Relaxed crystal structures

TlCo3O6 (Cmcm), relaxed in r2SCAN:
{"group": "Cmcm", "cell": {"a": 8.374, "b": 4.837, "c": 11.218}, "sites": [["Co", "4a", 0, 0, 0], ["Co", "8e", 0.3346, 0, 0], ["Tl", "4c", 0, 0.6775, 0.25], ["O", "8f", 0, 0.3427, 0.0883], ["O", "16h", 0.338, 0.3285, 0.0879]]}

Tl2MgRh3O8 (P63/mmc), relaxed in r2SCAN:
{"group": "P6_3/mmc", "cell": {"a": 6.082, "c": 12.311}, "sites": [["Mg", "2a", 0, 0, 0], ["Rh", "6g", 0.5, 0, 0], ["Tl", "2b", 0, 0, 0.25], ["Tl", "2c", "1/3", "2/3", 0.25], ["O", "4f", "1/3", "2/3", 0.9229], ["O", "12k", 0.1751, 0.3502, 0.0854]]}

TlCo2PtO6 (Cmcm), relaxed in r2SCAN:
{"group": "Cmcm", "cell": {"a": 8.717, "b": 5.037, "c": 12.963}, "sites": [["Pt", "4a", 0, 0, 0], ["Co", "8e", 0.3331, 0, 0], ["Tl", "4c", 0, 0.6629, 0.25], ["O", "8f", 0, 0.3486, 0.0737], ["O", "16h", 0.3262, 0.3249, 0.0739]]}

PbRh3O6 (Cmcm), relaxed in r2SCAN:
{"group": "Cmcm", "cell": {"a": 9.203, "b": 5.321, "c": 11.456}, "sites": [["Rh", "4a", 0, 0, 0], ["Rh", "8e", 0.3324, 0, 0], ["Pb", "4c", 0, 0.6676, 0.25], ["O", "8f", 0, 0.3366, 0.0866], ["O", "16h", 0.335, 0.3315, 0.0868]]}

Tl2Rh5O10 (P21/m), relaxed in r2SCAN:
{"group": "P2_1/m", "cell": {"a": 5.285, "b": 12.807, "c": 8.082, "beta": 108.99}, "sites": [["Rh", "2a", 0, 0, 0], ["Rh", "4f", 0.2013, 0.9957, 0.3996], ["Rh", "4f", 0.4018, -0.0003, 0.8], ["Tl", "2e", 0.6443, 0.25, 0.983], ["Tl", "2e", 0.2307, 0.25, 0.4268], ["O", "4f", 0.3347, 0.0759, -0.0008], ["O", "4f", 0.5292, 0.0768, 0.3988], ["O", "4f", 0.7325, 0.0782, 0.8038], ["O", "4f", 0.1379, 0.0742, 0.5982], ["O", "4f", 0.9343, 0.0755, 0.2013]]}

TlCoRhO4 (Pmmn), relaxed in r2SCAN:
{"group": "Pmmn", "origin": 2, "cell": {"a": 5.714, "b": 12.902, "c": 5.16}, "sites": [["Rh", "4c", 0, 0, 0], ["Co", "4e", 0.25, 0.9982, 0.4989], ["Tl", "2a", 0.25, 0.25, 0.5343], ["Tl", "2b", 0.25, 0.75, 0.8775], ["O", "8g", 0.0013, 0.0749, 0.3448], ["O", "4e", 0.25, 0.0772, 0.8092], ["O", "4e", 0.25, 0.9205, 0.1891]]}

TlCoRhO4 (Pnma), relaxed in r2SCAN:
{"group": "Pnma", "cell": {"a": 9.343, "b": 2.933, "c": 12.792}, "sites": [["Tl", "4c", 0.2432, 0.25, 0.1818], ["Co", "4c", 0.0772, 0.25, 0.4198], ["Rh", "4c", 0.0942, 0.25, 0.9191], ["O", "4c", 0.0566, 0.25, 0.5773], ["O", "4c", 0.3031, 0.25, 0.8943], ["O", "4c", 0.3914, 0.25, 0.5297], ["O", "4c", 0.4401, 0.25, 0.3208]]}

TlCoRhO4 (P21/m), relaxed in r2SCAN:
{"group": "P2_1/m", "cell": {"a": 5.16, "b": 5.71, "c": 6.743, "beta": 106.24}, "sites": [["Rh", "2a", 0, 0, 0], ["Co", "2e", 0.497, 0.25, 0.9952], ["Tl", "2e", 0.7027, 0.25, 0.4885], ["O", "4f", 0.3995, 0.0024, 0.1493], ["O", "2e", 0.8651, 0.25, 0.1544], ["O", "2e", 0.1314, 0.25, 0.842]]}
